Relaxed structures from a DFT study of a Ga vacancy near the interface of Al2O3 on GaN(0001)

They can include metastable forms and reference structures, such as a clean host or a free molecule. Learned potentials proposed many of the starting structures, and made any amorphous part.

A periodic cell (Al52Ga74H4N75O79, charge -1), relaxed in r2SCAN:
284
Lattice="11.4785 0 0 -0.4415 11.47 0 -0.3313 -0.3754 23.6772" pbc="T T T"
N 7.866 5.513 0.034
N 0.791 10.109 0.028
N 8.745 2.469 0.118
N 2.525 4.018 0.078
N 10.957 4.797 0.127
N 6.964 8.571 0.148
N 6.54 0.191 0.228
N 0.332 1.702 0.194
N 4.747 6.282 0.16
N 1.681 7.082 0.243
N 3.904 9.384 0.186
N 10.047 7.852 0.287
N 9.156 10.906 0.279
Ga 5.157 1.5 0.677
Ga 2.15 2.208 0.717
Ga 7.357 3.756 0.681
Ga 10.477 3.022 0.791
Ga 4.31 4.488 0.756
Ga 1.226 5.264 0.806
Ga 9.578 6.024 0.808
Ga 6.554 6.767 0.776
Ga 3.477 7.591 0.82
Ga 0.343 8.382 0.843
Ga 5.667 9.846 0.831
Ga 2.538 10.644 0.754
Ga 10.964 11.353 0.814
Ga 8.3 0.742 0.866
Ga 8.685 9.103 0.897
N 5.17 1.467 2.653
N 2.088 2.225 2.678
N 10.492 2.993 2.736
N 7.377 3.755 2.668
N 4.292 4.515 2.708
N 1.214 5.294 2.736
N 9.597 6.042 2.747
N 6.515 6.811 2.727
N 3.422 7.586 2.746
N 2.518 10.643 2.707
N 10.939 11.396 2.748
N 8.275 0.708 2.788
N 0.342 8.363 2.767
N 8.709 9.122 2.814
N 5.63 9.878 2.755
Ga 3.414 0.956 3.349
Ga 5.62 3.238 3.338
Ga 6.483 0.205 3.374
Ga 0.335 1.706 3.401
Ga 8.705 2.51 3.37
Ga 2.529 4.005 3.365
Ga 10.93 4.782 3.391
Ga 7.825 5.526 3.367
Ga 4.743 6.301 3.366
Ga 1.656 7.077 3.409
Ga 10.05 7.831 3.404
Ga 6.936 8.596 3.412
Ga 3.848 9.38 3.384
Ga 0.775 10.14 3.447
Ga 9.177 10.91 3.443
N 6.471 0.203 5.313
N 3.394 0.965 5.282
N 8.697 2.504 5.314
N 5.609 3.249 5.29
N 2.51 4.023 5.312
N 10.917 4.792 5.331
N 7.818 5.546 5.311
N 4.728 6.318 5.312
N 1.638 7.077 5.337
N 10.037 7.839 5.33
N 6.924 8.616 5.345
N 3.836 9.377 5.314
N 0.311 1.699 5.362
N 0.751 10.136 5.374
N 9.172 10.915 5.393
Ga 8.237 0.714 5.947
Ga 4.285 4.53 5.927
Ga 5.138 1.47 5.962
Ga 2.089 2.231 5.955
Ga 10.467 3.007 5.952
Ga 7.366 3.77 5.954
Ga 1.197 5.308 6.002
Ga 9.584 6.069 5.976
Ga 6.496 6.824 5.954
Ga 3.393 7.603 5.967
Ga 8.712 9.104 5.963
Ga 5.583 9.893 5.986
Ga 2.511 10.652 6.04
Ga 0.321 8.361 6.077
Ga -0.08 -0.098 6.158
N 8.159 0.735 7.887
N 5.115 1.513 7.904
N 2.081 2.256 7.902
N 10.426 3.068 7.894
N 7.355 3.775 7.903
N 4.284 4.552 7.871
N 9.532 6.063 7.919
N 6.489 6.835 7.899
N 3.383 7.604 7.916
N 0.274 8.253 7.942
N 8.697 9.095 7.899
N 5.593 9.895 7.936
N 2.586 10.696 7.899
N 1.192 5.283 7.97
N 11.247 0.038 8.125
Ga 0.298 1.83 8.485
Ga 8.682 2.489 8.511
Ga 5.585 3.264 8.507
Ga 2.543 4.02 8.522
Ga 7.795 5.554 8.545
Ga 4.713 6.343 8.485
Ga 6.93 8.633 8.511
Ga 3.752 9.421 8.543
Ga 9.023 10.905 8.463
Ga 6.404 0.238 8.555
Ga 3.346 0.915 8.561
Ga 10.861 4.832 8.555
Ga 1.604 7.14 8.571
Ga 10.061 7.846 8.566
Ga -0.082 -0.148 10.343
N 4.735 6.353 10.416
N 9.098 10.885 10.42
N 6.405 0.282 10.533
N 0.316 1.743 10.473
N 8.693 2.467 10.459
N 5.576 3.265 10.451
N 2.572 4.01 10.49
N 10.839 4.771 10.547
N 7.769 5.537 10.519
N 10.023 7.766 10.547
N 6.95 8.679 10.454
N 3.761 9.404 10.524
N 3.325 0.926 10.555
N 1.648 7.072 10.6
Ga 7.347 3.725 11.036
Ga 1.188 5.236 10.99
Ga 6.475 6.881 11.047
Ga 5.583 9.931 11.035
Ga 8.235 0.683 11.147
Ga 2.06 2.24 11.126
Ga 10.433 2.946 11.093
Ga 4.337 4.59 11.062
Ga 3.444 7.606 11.114
Ga 8.751 9.136 11.082
Ga 5.051 1.554 11.195
Ga 9.493 6.024 11.25
Ga 0.256 8.175 11.339
Ga 2.512 10.65 11.311
N 0.573 10.128 11.504
H 8.299 0.602 12.679
O 1.112 4.968 12.832
O 6.604 7.34 12.826
O 7.289 3.351 12.87
O 4.786 4.815 12.9
O 3.887 7.502 12.918
O 9.125 8.944 12.916
O 5.423 9.932 12.88
O 0.084 10.483 12.887
O 4.625 2.065 13.008
O 1.824 2.393 12.972
O 10.386 2.985 13.045
O 9.043 6.115 13.144
O 0.215 7.753 13.236
O 2.705 10.857 13.18
Al 8.161 7.654 13.626
Al 0.537 3.49 13.742
Al 8.731 2.897 13.849
Al 5.608 3.375 13.755
Al 5.345 8.314 13.8
Al 4.03 6.049 13.939
Al 0.851 6.282 13.959
Al 4.301 10.789 13.954
Al 10.619 9.069 14.101
Al 2.993 2.377 14.342
Al 1.263 11.133 14.316
O 8.64 1.324 14.716
O -0.292 5.199 14.846
O 2.435 6.17 14.782
O 7.015 8.578 14.838
Al 9.354 5.715 14.917
O 5.524 0.488 14.98
O 0.396 0.745 14.953
O 4.13 3.67 14.999
O 4.347 9.368 15.006
O 5.116 6.822 15.07
O 9.692 7.614 15.121
O 9.491 10.232 15.143
O 6.635 2.979 15.236
O 8.968 3.994 15.166
O 0.746 9.64 15.239
Al 10.15 0.496 15.279
O 3.012 0.803 15.276
O 1.413 3.103 15.284
Al 7.023 1.174 15.568
O 7.554 5.924 15.676
Al 8.014 9.617 15.901
Al 6.532 7.303 16.133
Al 7.477 4.201 16.297
Al 4.482 0.852 16.498
Al 0.705 1.931 16.519
Al 2.424 6.484 16.523
O 7.276 11.066 16.501
Al -0.146 5.042 16.635
O 10.397 1.426 16.739
Al 4.356 3.976 16.729
Al 4.099 9.137 16.689
O 2.6 8.211 16.838
O 0.754 6.475 16.926
Al 0.999 9.11 16.899
O 9.742 5.805 16.962
Al 9.647 7.592 17.039
O 8.003 8.274 17.075
O 6.166 1.404 17.189
O 3.862 2.387 17.318
O 5.942 4.521 17.385
O 3.246 5.223 17.435
O 5.356 8.033 17.362
O 10.787 8.904 17.432
O 3.985 10.749 17.447
O 0.014 3.517 17.478
O 8.542 3.784 17.764
Al 7.192 0.337 18.036
O 1.507 1.304 17.996
Al 9.653 2.44 17.952
O 1.576 9.846 18.478
O 8.559 1.163 18.672
Al 9.084 5.327 18.687
Al 3.406 2.346 19.021
O 9.717 7.218 18.992
Al 5.088 7.674 19.079
Al 10.28 9.298 19.12
Al 1.542 -0.015 19.169
Al 5.923 4.648 19.21
O 5.928 10.797 19.229
O 2.164 3.651 19.335
O 8.689 10.115 19.343
O -0.617 11.008 19.314
Al 0.338 3.462 19.366
O 10.744 4.955 19.416
Al 2.942 5.317 19.376
O 4.666 6.009 19.433
O 3.762 8.816 19.409
Al 4.106 10.662 19.351
O 10.607 2.179 19.47
O 1.695 6.641 19.469
O 3.408 0.616 19.579
Al 9.881 0.502 19.667
O 4.863 3.277 19.698
O 7.567 5.205 19.702
Al 1.956 8.448 19.658
Al -0.18 6.661 19.81
O 6.515 8.096 19.942
Al 7.124 9.69 19.866
O 0.126 8.495 20.077
O 1.593 -0.267 21.122
O 0.549 3.632 21.298
O 3.061 5.128 21.295
O 3.986 10.634 21.312
O 9.327 0.64 21.395
O 6.748 2.089 21.352
O 3.415 2.292 21.531
O 5.826 4.791 21.533
O 10.781 6.313 21.545
O 2.05 8.668 21.469
Al 5.266 2.954 21.588
O 8.979 3.86 21.578
O 7.247 9.773 21.632
Al 3.167 0.466 21.682
Al 7.622 5.144 21.663
O 8.031 6.934 21.723
O 4.833 7.657 21.734
O 10.031 9.274 21.725
Al 0.482 9.613 21.765
Al 8.361 2.14 21.912
Al 2.242 3.644 21.876
Al 10.622 4.518 21.93
Al 6.64 8.081 21.898
Al 4.487 5.907 21.981
Al 3.672 9.021 22.018
Al 9.64 7.536 22.142
Al 8.771 10.491 22.143
H -0.022 1.305 22.85
H 6.251 -0.211 22.885
H 1.343 6.736 22.9
N 3.089 0.528 23.647
N 5.26 2.884 23.642

A periodic cell (Al52Ga74H4N75O79, charge -1), relaxed in r2SCAN:
284
Lattice="11.4785 0 0 -0.4415 11.47 0 -0.3313 -0.3754 23.6772" pbc="T T T"
N 7.861 5.5 0.032
N 0.789 10.085 0.019
N 8.732 2.456 0.093
N 2.523 4.014 0.072
N 10.951 4.789 0.109
N 6.958 8.553 0.138
N 6.53 0.169 0.208
N 0.332 1.689 0.169
N 4.748 6.266 0.158
N 1.678 7.061 0.248
N 3.899 9.365 0.181
N 10.043 7.832 0.288
N 9.147 10.884 0.268
Ga 5.156 1.484 0.663
Ga 2.161 2.198 0.677
Ga 10.467 3.012 0.748
Ga 7.349 3.74 0.665
Ga 4.309 4.472 0.749
Ga 2.537 10.627 0.74
Ga 8.289 0.729 0.829
Ga 1.217 5.243 0.803
Ga 9.577 6.002 0.804
Ga 6.553 6.752 0.77
Ga 3.477 7.571 0.812
Ga 0.34 8.361 0.836
Ga 5.664 9.826 0.819
Ga 10.961 11.333 0.777
Ga 8.678 9.08 0.877
N 5.182 1.446 2.642
N 2.125 2.214 2.631
N 8.271 0.687 2.748
N 10.491 2.974 2.695
N 7.388 3.733 2.657
N 4.307 4.494 2.706
N 1.218 5.26 2.743
N 6.53 6.788 2.725
N 3.433 7.559 2.74
N 5.64 9.85 2.746
N 2.527 10.624 2.696
N 10.946 11.373 2.71
N 9.615 6.01 2.752
N 0.352 8.338 2.765
N 8.715 9.088 2.791
Ga 3.429 0.939 3.331
Ga 0.369 1.703 3.287
Ga 8.712 2.475 3.341
Ga 5.636 3.214 3.33
Ga 6.491 0.18 3.357
Ga 2.55 3.979 3.358
Ga 10.937 4.738 3.396
Ga 7.839 5.5 3.359
Ga 4.76 6.278 3.36
Ga 1.669 7.047 3.395
Ga 10.056 7.806 3.39
Ga 6.95 8.572 3.407
Ga 3.856 9.356 3.368
Ga 0.785 10.122 3.421
Ga 9.166 10.886 3.371
N 0.396 1.714 5.207
N 6.486 0.166 5.296
N 3.422 0.949 5.268
N 8.722 2.446 5.287
N 5.649 3.223 5.286
N 2.551 3.994 5.317
N 7.854 5.511 5.308
N 4.766 6.294 5.309
N 1.66 7.039 5.324
N 10.052 7.803 5.322
N 6.962 8.591 5.345
N 3.845 9.347 5.297
N 9.163 10.889 5.308
N 10.937 4.711 5.376
N 0.749 10.137 5.367
Ga 11.367 -0.012 5.918
Ga 10.515 2.879 5.899
Ga 7.417 3.729 5.937
Ga 4.328 4.505 5.927
Ga 8.245 0.659 5.95
Ga 5.17 1.441 5.951
Ga 2.12 2.203 5.956
Ga 1.232 5.266 5.992
Ga 9.618 6.026 5.965
Ga 6.538 6.797 5.951
Ga 3.421 7.571 5.951
Ga 0.34 8.332 6.037
Ga 8.752 9.099 5.958
Ga 5.599 9.856 5.969
Ga 2.535 10.641 6.023
N 10.938 0.618 7.744
N 10.497 2.222 7.766
N 8.146 0.615 7.895
N 5.19 1.487 7.889
N 2.177 2.219 7.926
N 7.469 3.72 7.89
N 4.356 4.526 7.873
N 9.589 6.001 7.916
N 6.574 6.81 7.895
N 3.439 7.565 7.896
N 0.31 8.16 7.884
N 8.795 9.14 7.912
N 5.622 9.832 7.908
N 2.646 10.691 7.871
N 1.266 5.22 7.966
Ga 6.425 0.158 8.548
Ga 8.686 2.34 8.523
Ga 5.669 3.233 8.498
Ga 4.787 6.324 8.489
Ga 6.996 8.627 8.508
Ga 3.79 9.391 8.535
Ga 3.46 0.884 8.583
Ga 2.634 3.978 8.566
Ga 7.849 5.508 8.567
Ga 1.684 7.154 8.583
Ga 10.116 7.875 8.592
Ga 9.122 10.946 8.572
Ga 11.009 5.061 8.673
Ga 0.619 1.635 8.812
N 5.667 3.256 10.425
N 4.807 6.329 10.414
N 7.019 8.668 10.445
N 6.497 0.238 10.502
N 8.769 2.446 10.456
N 2.643 3.969 10.534
N 7.834 5.526 10.526
N 10.083 7.747 10.549
N 3.867 9.375 10.489
N 9.241 10.905 10.51
N 3.426 0.929 10.557
N 10.911 4.746 10.555
N 1.718 7.023 10.571
N 0.413 1.646 10.711
N 0.812 10.009 10.737
Ga 7.421 3.713 11.048
Ga 1.286 5.224 11.026
Ga 5.637 9.91 11.047
Ga 10.498 2.916 11.127
Ga 4.424 4.566 11.068
Ga 6.535 6.878 11.066
Ga 3.502 7.598 11.087
Ga 8.804 9.12 11.082
Ga 8.289 0.658 11.167
Ga 5.172 1.515 11.162
Ga 0.374 8.282 11.239
Ga 2.507 10.598 11.194
Ga 2.205 2.213 11.293
Ga 9.538 6.042 11.287
Ga -0.465 11.225 11.319
H 8.324 0.639 12.701
O 1.089 5.051 12.846
O 6.61 7.378 12.838
O 4.848 1.948 12.93
O 7.343 3.384 12.877
O 4.787 4.78 12.921
O 3.898 7.492 12.895
O 9.083 8.989 12.926
O 5.375 9.971 12.877
O 1.852 2.501 13.113
O 10.398 3.021 13.068
O 9.04 6.133 13.139
O 2.583 10.898 13.143
O 0.208 7.875 13.21
O -0.313 10.803 13.192
Al 5.617 3.318 13.735
Al 8.166 7.689 13.665
Al 0.492 3.625 13.807
Al 5.315 8.358 13.801
Al 8.739 2.897 13.883
Al 4.026 6.054 13.928
Al 0.827 6.404 13.947
Al 4.204 10.859 13.914
Al 10.587 9.243 14.062
Al 1.143 11.19 14.323
Al 2.799 2.463 14.626
O 8.648 1.325 14.752
O -0.306 5.244 14.823
O 2.421 6.205 14.77
Al 9.328 5.732 14.918
O 6.973 8.609 14.865
O 5.503 0.465 15.012
O 4.108 3.64 15.015
O 4.268 9.399 14.97
O 5.091 6.837 15.068
O 9.621 7.612 15.115
O 0.418 0.835 15.204
O 6.641 2.978 15.229
O 8.984 4.004 15.195
O 2.994 0.825 15.311
O 0.734 9.681 15.26
O 9.445 10.235 15.257
Al 10.151 0.495 15.359
O 1.307 3.217 15.418
Al 7.004 1.166 15.581
O 7.528 5.924 15.67
Al 7.956 9.632 15.96
Al 6.503 7.306 16.129
Al 7.462 4.209 16.301
Al 4.471 0.851 16.5
Al 2.411 6.488 16.518
Al -0.164 5.024 16.619
O 7.225 11.084 16.554
Al 0.595 1.97 16.664
Al 4.356 3.981 16.745
Al 4.064 9.153 16.656
O 10.3 1.403 16.864
O 0.751 6.431 16.939
O 2.569 8.218 16.856
Al 0.986 9.149 16.902
O 9.734 5.814 16.975
Al 9.623 7.601 17.017
O 7.969 8.264 17.102
O 6.13 1.442 17.201
O 3.811 2.394 17.303
O 5.321 8.05 17.348
O 5.93 4.528 17.389
O 3.245 5.232 17.43
O 10.786 8.882 17.441
O -0.081 3.527 17.537
O 3.963 10.751 17.453
O 8.494 3.812 17.786
Al 9.559 2.457 18.034
Al 7.13 0.372 18.072
O 1.486 1.413 18.151
O 1.561 9.877 18.489
Al 9.061 5.356 18.701
O 8.473 1.188 18.764
Al 3.294 2.335 18.988
O 9.699 7.226 19.013
Al 5.066 7.678 19.062
Al 10.259 9.288 19.118
Al 1.516 -0.011 19.224
Al 5.893 4.645 19.217
O 5.893 10.793 19.244
O 2.119 3.692 19.344
O 8.669 10.117 19.341
Al 4.077 10.654 19.349
O -0.642 11.01 19.311
Al 0.296 3.456 19.402
Al 2.923 5.327 19.374
O 4.646 6.016 19.436
O 3.742 8.812 19.418
O 10.544 2.185 19.526
O 10.697 4.953 19.48
O 1.675 6.649 19.471
O 3.392 0.611 19.599
Al 9.844 0.489 19.672
O 4.8 3.282 19.681
O 7.537 5.214 19.712
Al 1.941 8.451 19.651
Al -0.193 6.666 19.816
O 6.495 8.09 19.931
Al 7.101 9.685 19.854
O 0.116 8.506 20.079
O 1.571 -0.274 21.137
O 6.723 2.088 21.331
O 0.532 3.614 21.315
O 3.04 5.138 21.301
O 3.972 10.622 21.316
O 9.306 0.62 21.405
O 3.39 2.29 21.54
O 5.806 4.777 21.526
O 2.038 8.657 21.467
Al 5.234 2.943 21.558
O 8.957 3.857 21.576
O 10.791 6.326 21.561
O 7.228 9.759 21.624
Al 3.161 0.458 21.671
Al 7.603 5.135 21.655
O 8.021 6.924 21.722
O 4.824 7.647 21.736
O 10.014 9.26 21.725
Al 0.47 9.59 21.758
Al 8.34 2.131 21.884
Al 2.229 3.649 21.868
Al 10.603 4.524 21.904
Al 6.627 8.068 21.883
Al 4.474 5.9 21.976
Al 3.661 9.007 22.009
Al 9.628 7.526 22.142
Al 8.752 10.472 22.133
H -0.022 1.293 22.825
H 6.229 -0.238 22.865
H 1.337 6.71 22.905
N 3.09 0.509 23.635
N 5.253 2.868 23.634

A periodic cell (Al52Ga74H4N75O79, charge -1), relaxed in r2SCAN:
284
Lattice="11.4785 0 0 -0.4415 11.47 0 -0.3313 -0.3754 23.6772" pbc="T T T"
N 7.862 5.503 0.035
N 0.792 10.094 0.025
N 8.74 2.463 0.103
N 2.526 4.014 0.076
N 10.954 4.793 0.116
N 6.961 8.559 0.143
N 6.539 0.178 0.221
N 0.335 1.695 0.179
N 4.749 6.271 0.164
N 1.685 7.068 0.243
N 3.906 9.371 0.183
N 10.045 7.838 0.282
N 9.153 10.894 0.276
Ga 5.16 1.49 0.672
Ga 2.158 2.202 0.697
Ga 7.356 3.744 0.676
Ga 2.544 10.634 0.74
Ga 8.298 0.739 0.847
Ga 10.474 3.017 0.766
Ga 4.312 4.476 0.754
Ga 1.223 5.251 0.802
Ga 9.578 6.01 0.803
Ga 6.555 6.756 0.774
Ga 3.481 7.579 0.817
Ga 0.342 8.364 0.828
Ga 5.67 9.835 0.825
Ga 10.966 11.344 0.791
Ga 8.683 9.087 0.88
N 5.187 1.452 2.654
N 2.114 2.216 2.657
N 10.5 2.984 2.711
N 7.396 3.737 2.671
N 4.307 4.499 2.71
N 1.226 5.274 2.738
N 9.612 6.023 2.747
N 6.529 6.794 2.728
N 3.436 7.57 2.747
N 2.54 10.632 2.696
N 10.953 11.384 2.727
N 8.284 0.701 2.768
N 0.353 8.34 2.756
N 8.719 9.095 2.795
N 5.648 9.864 2.756
Ga 3.43 0.948 3.337
Ga 0.356 1.71 3.349
Ga 5.64 3.223 3.337
Ga 6.506 0.193 3.372
Ga 8.728 2.491 3.373
Ga 2.547 3.987 3.364
Ga 10.942 4.759 3.393
Ga 7.841 5.507 3.365
Ga 4.76 6.283 3.363
Ga 1.671 7.056 3.398
Ga 10.058 7.813 3.391
Ga 6.954 8.577 3.41
Ga 3.866 9.366 3.371
Ga 0.795 10.121 3.4
Ga 9.176 10.889 3.389
N 6.513 0.187 5.316
N 3.423 0.955 5.28
N 0.354 1.714 5.289
N 8.743 2.473 5.325
N 5.644 3.231 5.292
N 2.539 4 5.318
N 10.943 4.76 5.342
N 7.849 5.522 5.312
N 4.756 6.299 5.312
N 1.662 7.057 5.334
N 10.057 7.817 5.327
N 6.958 8.593 5.347
N 3.861 9.361 5.309
N 0.78 10.119 5.333
N 9.173 10.88 5.32
Ga 4.314 4.507 5.931
Ga 11.387 -0.071 5.983
Ga 8.291 0.679 5.967
Ga 5.178 1.451 5.955
Ga 2.105 2.209 5.97
Ga 10.517 2.966 5.984
Ga 7.409 3.741 5.955
Ga 1.225 5.281 6
Ga 9.614 6.039 5.975
Ga 6.528 6.8 5.955
Ga 3.424 7.58 5.959
Ga 0.341 8.348 6.021
Ga 8.744 9.096 5.973
Ga 5.62 9.874 5.97
Ga 2.534 10.644 5.989
N 11.274 0.044 7.849
N 8.277 0.666 7.916
N 5.189 1.475 7.898
N 2.107 2.216 7.93
N 10.522 2.972 7.941
N 7.419 3.738 7.902
N 4.319 4.519 7.874
N 9.59 6.011 7.921
N 6.537 6.811 7.898
N 3.425 7.577 7.906
N 0.292 8.158 7.899
N 8.755 9.084 7.921
N 5.633 9.875 7.914
N 2.699 10.704 7.86
N 1.227 5.261 7.968
Ga 8.747 2.444 8.534
Ga 5.64 3.243 8.508
Ga 2.577 3.982 8.547
Ga 4.762 6.31 8.493
Ga 6.978 8.614 8.518
Ga 6.498 0.2 8.554
Ga 3.414 0.929 8.592
Ga 0.37 1.651 8.62
Ga 10.912 4.765 8.578
Ga 7.838 5.525 8.56
Ga 1.67 7.097 8.596
Ga 10.074 7.799 8.598
Ga 3.821 9.372 8.555
Ga 9.224 10.864 8.568
N 5.636 3.255 10.436
N 4.782 6.321 10.418
N 6.488 0.247 10.506
N 8.743 2.448 10.476
N 2.607 3.966 10.512
N 7.813 5.525 10.524
N 6.998 8.658 10.452
N 3.865 9.369 10.493
N 9.219 10.88 10.517
N 3.406 0.923 10.551
N 0.355 1.633 10.62
N 10.879 4.739 10.558
N 1.705 7.012 10.576
N 10.066 7.738 10.553
N 0.823 9.973 10.801
Ga 7.397 3.712 11.049
Ga 1.229 5.207 11.004
Ga 10.482 2.919 11.127
Ga 4.38 4.557 11.068
Ga 6.514 6.865 11.069
Ga 3.487 7.587 11.094
Ga 8.787 9.105 11.089
Ga 5.64 9.916 11.052
Ga 8.287 0.66 11.165
Ga 5.146 1.52 11.171
Ga 2.128 2.202 11.207
Ga 2.537 10.601 11.209
Ga 9.536 6.012 11.271
Ga 0.345 8.222 11.262
Ga -0.494 11.254 11.25
H 8.316 0.622 12.701
O 1.102 5.024 12.842
O 6.594 7.37 12.84
O 4.804 1.95 12.949
O 7.324 3.377 12.881
O 4.773 4.782 12.916
O 3.887 7.5 12.9
O 9.078 8.97 12.928
O 5.368 9.976 12.879
O 1.837 2.454 13.056
O 10.395 2.999 13.078
O 9.033 6.124 13.139
O -0.269 10.75 13.121
O 2.592 10.873 13.128
O 0.209 7.844 13.202
Al 5.609 3.321 13.739
Al 8.154 7.671 13.659
Al 0.506 3.584 13.785
Al 5.309 8.361 13.803
Al 8.735 2.898 13.878
Al 4.022 6.057 13.926
Al 0.831 6.371 13.943
Al 4.203 10.864 13.926
Al 10.581 9.215 14.057
Al 1.145 11.167 14.303
Al 2.837 2.425 14.54
O 8.644 1.33 14.754
O -0.301 5.234 14.831
O 2.421 6.198 14.771
Al 9.333 5.729 14.912
O 6.97 8.607 14.859
O 5.515 0.466 15.013
O 4.11 3.625 15.003
O 4.269 9.403 14.975
O 5.085 6.84 15.07
O 9.633 7.615 15.113
O 0.41 0.807 15.166
O 6.634 2.979 15.235
O 8.974 4.006 15.189
O 0.727 9.66 15.243
O 9.446 10.241 15.228
O 3.011 0.796 15.276
Al 10.142 0.5 15.358
O 1.344 3.171 15.371
Al 7.009 1.173 15.585
O 7.528 5.931 15.668
Al 7.961 9.633 15.944
Al 6.501 7.31 16.128
Al 7.46 4.213 16.295
Al 4.477 0.849 16.498
Al 2.412 6.491 16.516
Al 0.622 1.969 16.63
Al -0.165 5.045 16.627
O 7.24 11.085 16.552
Al 4.348 3.975 16.731
Al 4.068 9.155 16.661
O 10.321 1.42 16.846
O 0.748 6.46 16.933
O 2.576 8.219 16.852
Al 0.982 9.135 16.893
O 9.729 5.819 16.973
Al 9.622 7.606 17.015
O 7.971 8.271 17.095
O 6.137 1.437 17.205
O 3.818 2.386 17.298
O 5.924 4.527 17.381
O 3.237 5.226 17.426
O 5.325 8.052 17.352
O 10.779 8.894 17.436
O -0.039 3.538 17.515
O 3.968 10.753 17.456
O 8.5 3.813 17.781
Al 9.566 2.456 18.023
Al 7.141 0.366 18.071
O 1.496 1.398 18.122
O 1.56 9.871 18.482
Al 9.061 5.357 18.697
O 8.487 1.187 18.754
Al 3.309 2.334 18.984
O 9.7 7.23 19.01
Al 5.069 7.68 19.065
Al 10.263 9.295 19.117
Al 1.523 -0.011 19.212
Al 5.894 4.644 19.207
O 5.9 10.796 19.247
O 2.129 3.684 19.346
O 8.674 10.121 19.345
O -0.637 11.015 19.312
Al 0.305 3.463 19.387
Al 2.926 5.326 19.374
O 4.648 6.016 19.431
O 3.744 8.816 19.422
Al 4.084 10.658 19.353
O 10.556 2.192 19.511
O 10.706 4.959 19.457
O 1.678 6.649 19.469
O 3.394 0.613 19.599
Al 9.853 0.497 19.674
O 4.809 3.28 19.681
O 7.537 5.213 19.709
Al 1.942 8.453 19.65
Al -0.192 6.668 19.812
O 6.497 8.094 19.936
Al 7.107 9.688 19.86
O 0.116 8.507 20.078
O 1.576 -0.27 21.135
O 6.73 2.091 21.34
O 0.535 3.622 21.311
O 3.044 5.138 21.302
O 3.975 10.627 21.32
O 9.314 0.629 21.407
O 3.398 2.292 21.545
O 5.807 4.78 21.531
O 2.039 8.662 21.469
Al 5.24 2.947 21.563
O 8.962 3.861 21.577
O 10.787 6.323 21.555
O 7.235 9.763 21.629
Al 3.163 0.463 21.676
Al 7.604 5.137 21.655
O 8.021 6.926 21.722
O 4.826 7.648 21.738
O 10.019 9.267 21.728
Al 0.472 9.598 21.761
Al 8.346 2.136 21.895
Al 2.232 3.649 21.87
Al 10.608 4.524 21.913
Al 6.629 8.072 21.887
Al 4.476 5.902 21.981
Al 3.664 9.011 22.011
Al 9.63 7.529 22.137
Al 8.758 10.48 22.139
H -0.018 1.301 22.835
H 6.242 -0.227 22.878
H 1.35 6.718 22.9
N 3.093 0.518 23.643
N 5.259 2.873 23.643
